Relaxed point defects in Rb2PaF7 (C2/c)

Each is one defect in a periodic cell, named by the atoms that it adds and removes. Nearby atoms may have rearranged, and its site needn't be the most stable one. Unless it was free, the lattice is the bulk crystal's, which may come from another functional.

One interstitial H atom (F56HPa8Rb16, charge -1), loosely relaxed in r2SCAN:
81
Lattice="4.6692 -6.9731 -6.7539 4.6692 6.9731 -6.7539 9.4428 0 6.7296" pbc="T T T"
F 8.194 1.111 -11.751
F 11.683 1.021 -9.952
F 7.632 -2.566 -9.604
Rb 8.875 -0.053 -9.33
F 11.315 -1.399 -9.102
Pa 5.861 -3.302 -8.417
F 5.829 -1.091 -8.376
Pa 5.877 3.689 -8.39
Pa 12.813 0.059 -8.332
F 7.253 2.031 -8.145
Rb 9.985 -3.475 -7.479
Rb 17.162 -0.077 -7.539
F 10.729 0.796 -7.469
Rb 9.908 3.445 -7.438
F 14.546 0.236 -6.997
F 7.149 -2.705 -6.805
F 7.198 4.345 -6.812
F 11.922 -1.463 -6.679
F 9.153 -0.937 -6.601
F 5.314 -4.396 -6.215
H 12.467 0.559 -6.212
F 5.388 2.612 -6.194
Rb 6.596 0.071 -5.916
F 9.261 -5.384 -5.405
F 16.235 -2.066 -5.4
F 9.041 1.454 -5.431
Pa 10.636 -0.072 -5.233
Pa 3.522 3.27 -5.054
Pa 3.516 -3.638 -5.042
F 3.589 1.062 -5.048
F 10.51 4.635 -4.969
F 10.492 -2.276 -4.796
F 4.869 -1.959 -4.801
F 11.492 1.91 -4.814
F 4.813 5.001 -4.849
Rb 14.817 0.072 -4.216
Rb 7.682 -3.362 -4.053
Rb 7.606 3.577 -4.11
F 8.644 6.176 -4.079
F 8.725 -0.71 -3.89
F 15.819 2.646 -3.89
F 12.186 -0.539 -3.802
F 4.83 -4.226 -3.445
F 4.823 2.718 -3.434
F 13.999 -2.653 -3.276
F 6.868 0.882 -3.212
F 13.996 4.351 -3.231
F 9.978 -6.126 -2.881
F 2.981 -2.509 -2.816
F 10.185 0.828 -2.716
Rb 11.299 -3.626 -2.555
Rb 4.286 -0.026 -2.554
Rb 11.287 3.443 -2.538
F 13.936 -4.975 -1.999
F 6.881 -1.504 -1.982
F 13.998 1.988 -1.975
Pa 8.285 0.168 -1.721
F 8.34 2.373 -1.704
F 9.278 5.17 -1.695
F 1.122 -1.063 -1.563
F 8.315 -4.726 -1.353
F 9.591 -1.575 -1.424
F 2.54 1.988 -1.399
Rb 12.259 -0.081 -0.897
F 13.427 -2.631 -0.55
F 13.422 4.297 -0.553
F 6.492 0.923 -0.517
F 9.57 0.746 -0.068
F 11.607 -4.351 0.149
F 4.631 -0.78 0.078
F 11.658 2.563 0.11
F 7.691 -0.916 0.566
Rb 9.007 3.489 0.782
Rb 8.933 -3.401 0.897
Rb 1.962 0.1 0.905
F 11.586 -1.979 1.385
Pa 5.887 -0.138 1.732
F 7.295 1.526 2.011
Rb 9.904 0.048 2.603
F 11.155 2.559 2.843
F 7.239 -0.788 3.313
